Relaxed structures: amorphous SiO2/HfO2 with an oxide layer of 75% Al and 25% Ta

Each slab has the added oxide between SiO2 below and HfO2 above. Learned potentials melted, quenched and relaxed it. DFT then relaxed only its middle, for up to 12 steps.

A slab (Al6Hf24O110Si24Ta2), relaxed in r2SCAN:
166
Lattice="10.5 0 0 0 10.5 0 0 0 29" pbc="T T F"
O 6.88 1.986 5.341
O 9.453 3.037 5.331
O 0.9 5.006 5.435
O 8.8 5.603 5.556
O 7.811 8.13 5.576
O 8.746 0.333 5.714
O 3.539 5.602 5.732
O 6.226 5.941 5.835
Si 8.409 1.913 5.917
O 1.839 7.519 5.945
O 4.389 0.881 5.994
O 4.967 3.49 6.04
Si 9.922 4.499 5.951
Si 2.026 5.938 6.198
Si 7.684 6.596 6.178
O 2.057 10.131 6.246
Si 5.539 1.998 6.264
O 10.185 8.838 6.264
Si 8.664 9.329 6.325
Si 4.941 5.082 6.351
Si 1.22 8.806 6.688
Si 3.386 0.126 7.035
O 8.416 2.32 7.488
O 10.035 4.465 7.58
O 3.985 9.291 7.721
O 5.978 1.661 7.81
O 1.813 5.718 7.799
O 7.998 6.759 7.792
O 8.048 9.364 7.845
O 4.933 5.23 7.954
O 3.024 1.074 8.278
O 1.264 8.725 8.309
O 1.68 3.224 8.377
Si 0.859 4.606 8.494
O 5.887 7.891 8.503
Si 7.259 2.281 8.604
Si 7.469 8.053 8.644
Si 4.512 8.521 9.022
Si 2.834 2.408 9.163
O 6.796 3.733 9.15
Si 5.306 4.357 9.243
O 4.227 3.174 9.33
O 9.921 10.324 9.301
O 3.565 7.291 9.528
Si 0.677 9.358 9.66
O 7.852 1.467 9.853
O 0.512 4.91 10.074
O 7.89 8.085 10.179
O 4.828 9.462 10.304
Si 9.147 0.71 10.427
O 5.196 5.354 10.499
O 1.682 10.269 10.541
O 2.36 2.211 10.704
O 0.235 8.183 10.67
Si 3.938 6.332 10.805
O 10.308 1.636 11.075
O 2.735 5.373 11.277
Si 1.351 1.147 11.361
Si 1.163 5.12 11.565
Si 7.948 8.756 11.649
O 8.594 10.236 11.588
Si 4.946 8.897 11.826
O 4.406 7.362 11.938
Si 0.038 7.897 12.254
O 6.498 8.847 12.306
O 0.646 6.422 12.418
O 8.944 7.873 12.561
O 0.784 4.05 12.741
O 4.103 9.769 12.834
O 1.548 0.922 12.938
O 0.766 8.933 13.244
Si 1.139 10.31 14.042
Al 3.966 9.123 14.408
Ta 0 4.665 14.477
O 9.683 6.289 14.73
O 4.338 7.523 14.827
O 10.477 0.368 14.984
O 9.082 3.601 15.004
O 2.447 9.913 14.981
O 3.244 2.072 15.41
O 4.901 10.118 15.534
O 6.976 8.225 15.807
O 6.157 2.765 15.897
O 1.143 4.73 15.895
O 4.295 4.991 15.908
O 7.205 5.517 15.86
Al 7.626 3.805 16.019
Hf 5.451 6.628 16.095
Al 3.473 0.506 16.182
Hf 8.665 7.082 16.311
Al 6.457 9.829 16.285
Al 9.53 10.408 16.348
Ta 4.314 3.224 16.422
O 7.838 0.417 16.493
O 9.902 8.691 16.655
O 4.525 1.273 17.499
O 2.361 0.051 17.563
O 7.99 3.258 17.663
O 9.895 6.212 17.715
O 2.723 3.378 17.796
O 10.326 0.318 17.915
O 2.041 7.07 17.864
O 4.983 7.333 17.912
Hf 1.192 5.153 18.011
Hf 6.549 1.822 18.054
O 0.144 3.356 18.092
O 5.348 3.553 18.137
O 7.561 7.141 18.081
Hf 1.248 8.838 18.146
O 6.06 9.959 18.052
Hf 1.35 1.776 18.435
Al 6.479 8.37 18.803
Hf 4.14 0.067 19.381
O 8.025 1.55 19.476
Hf 9.107 3.449 19.453
O 2.665 5.227 19.48
Hf 8.955 6.674 19.546
Hf 3.779 6.974 19.512
O 2.823 8.914 19.474
Hf 3.988 3.646 19.585
Hf 9.149 10.404 19.637
O 2.833 1.642 19.749
O 7.995 5.037 19.824
O 0.099 8.744 19.782
O 7.986 8.812 19.751
O 5.426 1.643 19.93
O 0.057 5.217 19.913
O 0.083 1.663 20.028
O 5.074 5.329 20.054
O 5.257 8.643 20.058
O 4.152 3.458 21.635
O 9.401 3.453 21.627
O 4.152 6.958 21.634
O 9.399 6.957 21.627
O 4.153 10.461 21.634
O 9.402 10.458 21.631
O 1.432 3.46 21.822
O 6.681 3.461 21.828
O 1.431 6.958 21.827
O 6.681 6.961 21.834
O 1.432 10.457 21.825
O 6.682 10.463 21.829
Hf 0.317 1.707 22.108
Hf 5.566 1.711 22.118
Hf 0.319 5.207 22.109
Hf 5.569 5.21 22.119
Hf 0.319 8.708 22.11
Hf 5.57 8.712 22.117
Hf 2.902 3.458 23.218
Hf 8.157 3.458 23.215
Hf 2.905 6.957 23.219
Hf 8.159 6.958 23.218
Hf 2.904 10.458 23.217
Hf 8.156 10.46 23.217
O 1.76 1.71 23.634
O 4.202 1.708 23.594
O 7.011 1.711 23.642
O 9.454 1.709 23.587
O 1.76 5.208 23.639
O 4.203 5.209 23.593
O 7.013 5.209 23.645
O 9.455 5.206 23.584
O 1.76 8.709 23.64
O 4.203 8.707 23.59
O 7.013 8.714 23.644
O 9.455 8.703 23.586

A slab (Al6Hf24O110Si24Ta2), relaxed in r2SCAN:
166
Lattice="10.5 0 0 0 10.5 0 0 0 29" pbc="T T F"
O 8.882 0.385 5.092
O 0.942 1.291 5.186
O 3.593 0.827 5.319
O 0.524 9.231 5.315
O 6.196 0.616 5.405
O 0.556 6.672 5.547
Si 10.387 0.167 5.672
O 2.601 3.229 5.828
Si 7.65 1.052 5.938
Si 2.325 1.642 5.928
O 7.774 2.646 5.885
O 9.667 4.363 6.043
O 2.803 8.039 6.051
O 5.389 7.23 6.234
Si 1.197 8.036 6.168
Si 4.857 0.524 6.303
O 7.023 5.058 6.308
O 4.294 5.002 6.639
Si 0.125 5.529 6.613
Si 8.195 3.984 6.664
Si 5.708 5.776 6.896
Si 4.173 8.086 6.912
Si 2.924 4.26 7.043
O 4.696 9.592 7.004
O 10.269 0.291 7.283
O 1.544 5.079 7.273
O 7.701 0.554 7.49
O 2.305 1.253 7.531
O 4.858 1.587 7.561
O 9.619 6.216 7.707
O 0.794 8.129 7.765
O 8.791 8.791 8.187
Si 8.999 10.402 8.193
O 8.339 3.732 8.261
Si 3.509 1.893 8.438
O 3.242 3.494 8.448
O 3.883 7.493 8.406
Si 9.894 7.629 8.443
O 5.988 5.991 8.484
Si 4.944 6.806 9.441
O 9.164 0.257 9.75
Si 8.595 3.419 9.827
O 3.429 1.308 9.894
O 10.201 3.063 9.888
O 10.279 7.476 9.98
O 4.119 5.741 10.33
O 7.671 2.196 10.389
O 5.681 7.893 10.4
O 1.552 9.59 10.505
O 1.837 4.377 10.755
Si 8.171 0.739 10.948
Si 0.906 8.202 10.92
O 8.391 4.609 10.96
Al 2.515 0.44 11.058
Si 0.74 3.266 11.103
Si 2.768 5.633 11.194
O 2.019 7.045 11.178
O 6.947 10.16 11.152
Si 6.571 8.617 11.546
O 1.274 1.806 11.675
O 7.931 7.79 11.738
O 3.572 0.034 12.315
O 9.034 0.912 12.294
O 0.013 8.411 12.251
O 10.351 3.705 12.421
Si 8.998 4.645 12.484
O 3.201 5.328 12.71
Si 9.174 7.726 12.773
Al 0.07 1.244 12.972
O 9.459 6.123 12.967
O 5.75 8.596 13.006
Al 4.775 10.099 13.362
O 1.099 10.398 13.478
O 5.955 0.895 13.707
O 8.044 4.093 13.672
Si 3.848 4.996 14.119
O 5.429 5.387 14.18
O 8.816 8.463 14.154
O 0.12 1.969 14.637
O 3.502 3.528 14.603
O 1.441 7.903 14.646
O 3.917 9.119 14.697
Hf 5.105 7.44 14.96
Ta 1.829 9.733 14.976
Si 6.551 1.228 15.12
O 3.388 6.243 15.132
O 1.111 4.634 15.279
Hf 7.104 4.622 15.317
O 2.89 0.96 15.362
Hf 1.849 2.773 15.434
O 7.135 6.7 15.371
O 8.091 0.887 15.627
Al 8.57 7.682 15.639
O 6.178 2.682 15.841
Ta 1.233 6.411 15.76
O 5.793 0.029 16.07
O 0.346 10.143 16.087
Al 9.914 1.159 16.177
O 9.963 6.808 16.233
O 8.441 4.315 16.815
O 5.12 7.716 16.935
Hf 3.974 0.591 17.038
O 0.794 2.178 17.083
O 5.835 4.935 17.076
O 8.166 8.622 17.113
O 2.672 9.629 17.213
O 3.421 2.614 17.366
O 1.982 6.566 17.438
Hf 7.293 10.454 17.527
O 8.993 0.935 17.858
Hf 5.377 3.191 18.028
O 5.721 1.144 18.228
Hf 5.284 6.357 18.313
Hf 8.727 4.436 18.734
Hf 1.689 2.56 18.868
Hf 8.852 7.889 18.916
O 4.286 4.659 18.964
O 9.863 6.096 19.021
O 3.18 0.863 19.105
O 7.212 6.427 19.138
Hf 1.891 9.65 19.052
O 10.033 3.049 19.22
O 1.682 4.494 19.186
O 0.289 8.422 19.162
O 7.099 3.277 19.255
Hf 1.395 6.406 19.297
O 3.05 7.928 19.346
Al 9.567 1.383 19.437
O 7.528 9.582 19.377
O 0.687 0.783 19.562
O 4.992 2.74 20.474
O 5.019 6.384 20.499
O 5.021 9.78 20.528
O 8.501 1.153 20.858
Hf 4.038 1.018 21.046
O 2.575 2.76 21.017
Hf 4.045 4.505 21.038
O 8.418 4.62 20.971
O 8.478 7.923 20.96
O 2.543 6.213 21.088
Hf 4.04 8.1 21.127
O 2.557 9.774 21.089
Hf 6.947 2.794 21.334
Hf 6.946 6.297 21.333
Hf 6.947 9.795 21.337
O 6.056 1.045 21.959
O 0.032 2.785 21.99
O 6.058 4.545 21.952
O 0.031 6.29 21.993
O 6.056 8.045 21.96
O 0.03 9.789 22.002
Hf 9.468 1.043 22.706
Hf 9.47 4.543 22.694
Hf 9.469 8.043 22.702
O 3.109 1.041 22.88
Hf 1.782 2.79 22.927
O 3.111 4.545 22.878
Hf 1.783 6.291 22.928
O 3.113 8.043 22.89
Hf 1.783 9.789 22.932
O 8.252 6.287 23.049
O 8.254 2.792 23.053
O 8.252 9.789 23.059
O 0.743 1.043 23.775
O 0.743 4.538 23.766
O 0.742 8.037 23.774

A slab (Al6Hf24O110Si24Ta2), relaxed in r2SCAN:
166
Lattice="10.5 0 0 0 10.5 0 0 0 29" pbc="T T F"
O 8.595 2.858 5.336
O 0.786 3.398 5.512
O 10.207 0.818 5.601
O 5.875 2.416 5.658
O 2.65 5.409 5.675
O 3.262 2.797 5.811
Si 10.053 2.413 5.939
O 3.583 8.041 5.885
O 1.741 9.798 5.877
O 4.184 0.282 6.097
Si 7.246 3.088 6.237
Si 2.167 3.931 6.216
Si 4.482 1.883 6.342
O 9.866 8.601 6.295
O 5.073 6.066 6.449
Si 0.245 10.005 6.411
O 7.181 4.684 6.52
Si 3.532 6.531 6.489
O 7.477 7.368 6.486
Si 3.209 9.513 6.472
Si 6.567 6.095 7.023
Si 8.673 8.107 7.319
O 10.048 2.59 7.549
O 7.49 2.323 7.647
O 4.572 2.184 7.931
O 2.063 4.099 7.85
O 2.935 6.519 8.009
O 0.291 10.341 8.001
O 3.147 9.309 8.074
O 8.343 9.506 8.113
Si 8.811 2.454 8.569
O 6.499 6.269 8.644
O 8.938 7.068 8.588
Si 2.335 5.307 8.921
Si 9.527 10.202 9.011
O 5.383 0.035 9.122
Si 4.599 1.454 9.333
O 8.678 3.846 9.297
Si 3.917 9.777 9.396
O 9 1.161 9.492
Si 7.713 6.726 9.698
O 3.212 0.704 9.825
O 3.557 4.787 9.914
O 1.153 5.746 9.958
O 4.926 2.555 10.428
O 9.859 9.488 10.388
O 4.321 8.658 10.473
O 7.116 7.887 10.739
O 8.27 5.688 10.83
O 1.958 8.933 10.796
Si 8.617 4.094 10.872
Si 3.925 3.683 11.053
Si 0.476 9.022 11.411
O 7.387 3.269 11.503
O 9.951 3.498 11.501
Si 1.217 6.381 11.465
O 2.531 3.131 11.625
O 0.083 7.479 11.749
Si 3.325 8.319 11.712
O 2.721 6.811 11.864
Al 0.985 3.531 12.228
Si 6.515 8.154 12.23
O 4.972 4.089 12.265
O 4.924 7.602 12.523
O 0.932 5.295 12.629
Si 6.306 3.225 12.675
O 6.505 9.693 12.75
O 0.512 9.877 12.796
O 3.099 9.3 13.008
O 6.123 1.744 13.264
O 7.066 7.173 13.438
Si 1.759 9.691 13.838
O 7.009 4.137 13.88
Si 6.342 0.279 13.998
O 0.904 3.336 13.976
Ta 5.316 6.712 14.304
Al 0.705 5.07 14.387
O 1.983 0.621 14.597
O 4.459 5.123 14.57
O 4.991 0.065 14.909
O 9.582 5.359 14.927
O 7.635 0.172 14.954
O 1.472 8.572 14.95
Al 0.929 2.012 15.117
Ta 7.855 4.866 15.335
O 4.174 7.747 15.254
O 1.954 5.765 15.395
O 9.809 1.821 15.531
Al 2.492 7.449 15.758
O 6.623 6.253 15.872
O 2.363 2.628 15.97
Hf 3.634 0.962 16.073
Al 8.724 0.708 16.231
O 4.848 2.62 16.177
Hf 3.551 4.216 16.154
O 7.547 3.739 16.717
O 2.261 0.248 17.479
O 7.408 0.877 17.541
O 2.512 7.497 17.499
O 9.849 0.17 17.605
O 5.072 4.601 17.715
O 2.505 4.712 17.746
O 10.19 4.79 17.74
O 4.836 0.778 17.862
Hf 6.128 2.604 17.911
O 5.053 8.058 17.912
O 7.544 8.089 17.874
O 0.07 8.037 18.026
Hf 6.221 6.397 18.083
Hf 1.054 6.157 18.255
Al 0.855 9.72 18.281
Hf 6.304 9.686 18.319
O 7.784 2.782 19.139
O 7.797 5.938 19.153
Hf 8.968 0.991 19.325
Hf 9.132 4.322 19.322
Hf 9 8.001 19.325
Hf 3.372 0.759 19.37
O 2.654 2.578 19.414
Hf 3.626 4.333 19.406
Hf 3.56 7.869 19.351
O 2.303 9.476 19.525
O 5.164 2.794 19.692
O 7.726 9.805 19.691
O 10.203 2.594 19.833
O 2.449 6.167 19.761
O 5.042 6.228 19.766
O 4.933 9.687 19.847
O 10.269 9.773 19.837
O 10.24 6.224 19.868
O 3.861 0.932 21.474
O 9.111 0.937 21.468
O 3.857 4.435 21.472
O 9.106 4.437 21.469
O 3.859 7.935 21.475
O 9.109 7.929 21.472
O 1.137 0.93 21.67
O 6.388 0.932 21.661
O 1.135 4.432 21.675
O 6.384 4.432 21.662
O 1.136 7.926 21.673
O 6.386 7.932 21.663
Hf 0.022 2.681 21.956
Hf 5.271 2.681 21.953
Hf 0.02 6.179 21.962
Hf 5.27 6.182 21.952
Hf 0.023 9.679 21.955
Hf 5.27 9.682 21.956
Hf 2.607 0.929 23.06
Hf 7.858 0.932 23.052
Hf 2.608 4.429 23.061
Hf 7.854 4.431 23.053
Hf 2.608 7.928 23.062
Hf 7.855 7.93 23.054
O 3.901 2.681 23.426
O 9.149 2.684 23.424
O 3.904 6.182 23.428
O 9.149 6.18 23.433
O 3.901 9.684 23.431
O 9.149 9.684 23.422
O 1.459 2.68 23.486
O 6.707 2.681 23.479
O 1.461 6.179 23.492
O 6.708 6.182 23.477
O 1.459 9.678 23.485
O 6.709 9.682 23.48

A slab (Al6Hf24O110Si24Ta2), relaxed in r2SCAN:
166
Lattice="10.5 0 0 0 10.5 0 0 0 29" pbc="T T F"
O 2.804 2.815 5.378
O 8.186 3.61 5.359
O 5.684 2.677 5.525
O 4.209 0.537 5.589
O 9.304 6.249 5.616
O 7.726 0.898 5.743
O 0.268 4.088 5.699
O 0.856 7.983 5.801
Si 4.201 2.12 5.951
Si 7.235 2.443 6.034
Si 9.264 4.665 6.032
O 8.827 8.846 6.042
O 6.186 9.282 6.022
O 3.549 8.567 6.109
Si 1.425 3.113 6.27
Si 9.853 7.605 6.352
Si 4.667 9.713 6.41
Si 7.643 9.903 6.435
O 0.707 1.694 6.663
Si 2.077 8.446 6.784
O 1.689 9.894 7.389
O 4.124 2.274 7.557
O 8.797 4.752 7.587
O 7.365 2.613 7.656
O 1.978 3.761 7.655
Si 0.971 0.713 7.946
O 2.145 7.383 8.017
O 10.065 7.369 7.978
O 4.688 10.034 7.998
O 7.71 10.076 8.045
Si 2.926 2.761 8.524
Si 7.881 3.848 8.574
O 10.11 0.345 8.709
O 1.993 1.491 8.954
Si 0.854 7.152 8.981
Si 8.745 10.13 9.302
O 6.628 4.476 9.386
Si 4.823 9.513 9.481
O 5.436 8.028 9.637
O 8.946 3.406 9.763
O 3.438 3.493 9.841
O 0.554 5.874 9.882
O 1.036 8.383 10.105
O 3.345 9.556 10.146
O 5.833 0.003 10.221
O 8.819 8.777 10.164
O 8.292 0.759 10.389
Si 6.465 4.786 10.986
Si 2.05 9.253 11.013
O 5.416 2.262 11.136
O 6.83 6.339 11.15
Si 5.825 7.608 11.168
Si 4.141 3.247 11.275
Si 9.051 3.511 11.38
Si 0.393 5.886 11.501
Si 5.736 0.756 11.634
O 4.962 4.617 11.585
O 1.58 0.132 11.82
O 4.394 7.213 11.815
O 7.58 4.007 11.875
O 10.235 4.479 11.87
Al 8.499 8.435 11.904
O 6.729 8.675 11.934
Si 8.576 0.802 11.963
O 1.9 5.938 12.089
O 9.398 2.158 12.217
O 9.855 7.022 12.174
O 3.101 2.651 12.34
O 4.478 0.178 12.418
O 2.252 8.422 12.426
O 9.407 9.992 12.498
O 7.068 0.903 12.626
Si 3.03 6.977 12.631
Al 2.969 0.962 12.664
Hf 0.666 9.841 13.803
O 8.251 8.135 13.9
Al 9.627 7.054 14.029
O 3.381 6.599 14.126
O 2.651 0.09 14.247
O 0.441 8.073 14.5
O 8.942 5.646 14.706
O 4.977 8.96 14.742
O 4.951 1.174 14.826
O 10.366 0.628 14.949
Si 4.068 10.307 15.093
Al 4.455 7.316 15.231
O 8.362 2.833 15.255
Ta 6.666 1.793 15.362
O 7.398 0.076 15.472
Hf 7.236 8.58 15.565
O 5.981 3.633 15.739
O 6.124 6.712 15.662
Al 9.859 1.985 15.848
Hf 7.634 4.879 15.862
O 0.611 3.199 16.137
O 3.796 10.16 16.65
O 3.595 7.343 16.766
O 8.441 8.321 17.059
O 6.513 1.676 17.264
Al 1.913 7.203 17.314
O 0.893 8.584 17.336
O 9.051 4.892 17.426
O 1.305 5.491 17.522
O 9.514 2.011 17.613
O 5.956 8.723 17.583
O 4.05 1.933 17.741
O 4.107 5.041 17.679
O 6.629 5.184 17.7
Ta 0.244 3.913 17.788
Hf 5.24 0.092 18
Hf 5.336 3.457 17.966
Hf 5.368 6.812 17.989
O 1.692 3.431 19.016
Hf 8.088 8.652 19.031
O 7.088 0.028 19.097
O 1.638 0.201 19.195
Hf 8.332 1.586 19.177
Hf 8.025 5.084 19.243
Hf 2.873 5.292 19.249
O 2.018 7.183 19.16
Hf 0.838 8.884 19.235
Hf 2.818 1.685 19.306
O 7.027 3.279 19.255
O 7.073 6.945 19.332
O 9.597 3.675 19.621
O 9.692 7.437 19.629
O 9.555 10.304 19.624
O 4.332 0.213 19.694
O 4.242 3.57 19.735
O 4.425 6.689 19.677
O 3.084 1.784 21.326
O 8.334 1.792 21.329
O 3.089 5.289 21.325
O 8.337 5.288 21.33
O 3.087 8.795 21.329
O 8.338 8.788 21.329
O 0.362 1.789 21.525
O 5.612 1.787 21.523
O 0.365 5.287 21.519
O 5.615 5.29 21.526
O 0.364 8.788 21.527
O 5.617 8.789 21.52
Hf 4.498 0.037 21.813
Hf 9.75 0.038 21.813
Hf 4.502 3.538 21.809
Hf 9.748 3.538 21.813
Hf 4.503 7.04 21.811
Hf 9.751 7.037 21.813
Hf 1.836 1.787 22.912
Hf 7.083 1.787 22.913
Hf 1.837 5.287 22.908
Hf 7.087 5.287 22.916
Hf 1.836 8.788 22.914
Hf 7.086 8.788 22.913
O 0.688 0.039 23.34
O 3.129 0.04 23.288
O 5.936 0.037 23.339
O 8.378 0.041 23.284
O 0.69 3.541 23.338
O 3.131 3.537 23.279
O 5.938 3.538 23.337
O 8.38 3.54 23.288
O 0.69 7.035 23.339
O 3.131 7.04 23.28
O 5.939 7.042 23.341
O 8.381 7.038 23.286

A slab (Al6Hf24O110Si24Ta2), relaxed in r2SCAN:
166
Lattice="10.5 0 0 0 10.5 0 0 0 29" pbc="T T F"
O 7.322 1.73 5.495
O 6.641 9.567 5.574
O 9.236 10.458 5.603
O 0.609 8.67 5.72
O 7.77 4.581 5.812
O 7.495 7.1 5.761
Si 7.697 0.242 6.047
O 1.306 0.767 5.963
O 10.034 6.24 6.026
O 2.22 6.694 6.22
O 4.83 7.526 6.162
Si 6.352 8.117 6.306
Si 0.179 10.134 6.258
O 3.028 2.708 6.434
Si 7.357 3.101 6.401
Si 8.454 5.959 6.403
O 4.219 4.967 6.523
Si 0.727 7.261 6.52
Si 3.73 6.478 6.787
O 5.844 3.1 7.019
Si 1.938 1.7 7.135
Si 4.263 3.494 7.19
O 8.655 2.882 7.33
O 7.672 0.173 7.681
O 0.671 2.4 7.936
O 6.643 8.289 7.889
O 0.143 10.117 7.888
O 8.443 6.073 8.036
O 0.541 7.594 8.121
O 2.887 0.908 8.222
O 3.634 6.554 8.384
Si 9.725 2.888 8.517
Si 7.491 9.409 8.69
O 3.903 3.24 8.782
Si 0.024 8.908 8.969
O 10.012 4.357 9.152
O 8.914 8.786 9.151
Si 3.688 1.742 9.348
O 5.185 1.134 9.531
Si 9.02 5.615 9.458
O 9.335 1.924 9.789
Si 3.414 6.17 9.973
O 6.743 9.662 10.081
O 7.65 5.314 10.283
O 1.847 5.848 10.328
O 0.701 9.466 10.318
O 9.887 6.606 10.434
O 4.201 4.879 10.554
Si 6.06 0.461 10.687
O 2.909 1.776 10.698
O 3.869 7.377 10.982
O 7.209 1.452 11.219
Si 8.688 2.038 11.26
Si 0.731 6.44 11.325
Si 7.517 4.648 11.745
O 8.693 3.548 11.795
Si 1.254 9.396 11.85
O 5.115 0.145 11.966
O 6.109 3.948 11.976
Si 4.527 4.299 12.042
O 1.319 7.777 12.01
Al 3.575 1.238 12.197
O 2.481 10.299 12.22
O 9.431 1.3 12.514
Si 4.435 7.242 12.521
O 5.784 8.09 12.633
O 3.825 3.012 12.695
O 0.319 5.618 12.686
O 7.796 5.664 12.939
O 4.328 5.662 12.971
O 0.219 9.726 13.122
Al 5.098 9.529 13.477
O 3.615 8.14 13.688
O 8.748 7.882 13.933
O 4.121 0.659 13.985
Ta 9.995 1.028 14.276
Si 0.471 5.771 14.286
Si 8.134 6.447 14.258
Al 10.227 8.59 14.336
O 1.319 1.505 14.412
O 1.018 7.338 14.744
O 1.431 4.629 14.789
O 5.896 9.453 15.034
O 9.481 5.739 15.052
Ta 2.903 1.072 15.264
O 6.94 6.527 15.313
Al 2.796 7.799 15.257
O 9.281 2.282 15.368
O 9.739 9.95 15.406
Al 2.94 4.53 15.534
O 3.614 2.864 15.641
O 3.577 6.179 15.653
O 2.901 9.646 15.698
Al 6.487 8.111 15.88
O 7.815 8.276 17.088
O 7.987 0.913 17.333
O 2.722 1.055 17.273
O 8.002 4.411 17.273
O 2.694 7.862 17.282
O 5.263 7.954 17.278
O 0.024 0.972 17.436
O 10.487 4.445 17.392
O 2.707 4.464 17.352
O 10.36 7.913 17.392
O 5.137 0.945 17.465
Hf 9.163 2.678 17.52
O 5.19 4.464 17.5
Hf 9.243 6.078 17.504
Hf 3.913 9.692 17.65
Hf 9.216 9.778 17.638
Hf 4.011 2.739 17.801
Hf 3.939 6.191 17.757
Hf 6.68 4.469 18.85
Hf 6.643 0.948 18.869
Hf 1.323 0.99 18.921
Hf 1.304 4.441 18.913
O 7.79 6.296 18.919
Hf 1.277 7.925 18.855
Hf 6.646 8.014 18.912
O 2.481 9.707 19.034
O 7.761 2.696 19.063
O 2.518 2.709 19.171
O 2.475 6.203 19.17
O 7.793 9.703 19.188
O 10.465 2.712 19.317
O 10.443 6.174 19.288
O 5.273 6.293 19.345
O 5.214 9.627 19.306
O 10.486 9.7 19.321
O 5.289 2.704 19.375
O 1.129 0.956 21.018
O 6.379 0.956 21.007
O 1.128 4.454 21.014
O 6.376 4.459 21.007
O 1.13 7.96 21.013
O 6.378 7.956 21.005
O 3.851 0.96 21.2
O 9.104 0.957 21.207
O 3.847 4.457 21.199
O 9.102 4.458 21.207
O 3.852 7.958 21.207
O 9.1 7.96 21.202
Hf 4.967 2.709 21.486
Hf 10.219 2.708 21.499
Hf 4.965 6.207 21.489
Hf 10.215 6.21 21.492
Hf 4.967 9.709 21.487
Hf 10.219 9.707 21.498
Hf 2.386 0.957 22.599
Hf 7.631 0.956 22.593
Hf 2.381 4.456 22.597
Hf 7.628 4.457 22.593
Hf 2.381 7.957 22.598
Hf 7.628 7.957 22.592
O 1.087 2.708 22.975
O 3.531 2.707 23.016
O 6.335 2.71 22.96
O 8.776 2.707 23.02
O 1.083 6.211 22.965
O 3.526 6.203 23.017
O 6.331 6.208 22.964
O 8.773 6.21 23.017
O 1.089 9.706 22.973
O 3.531 9.71 23.016
O 6.335 9.708 22.961
O 8.777 9.705 23.02
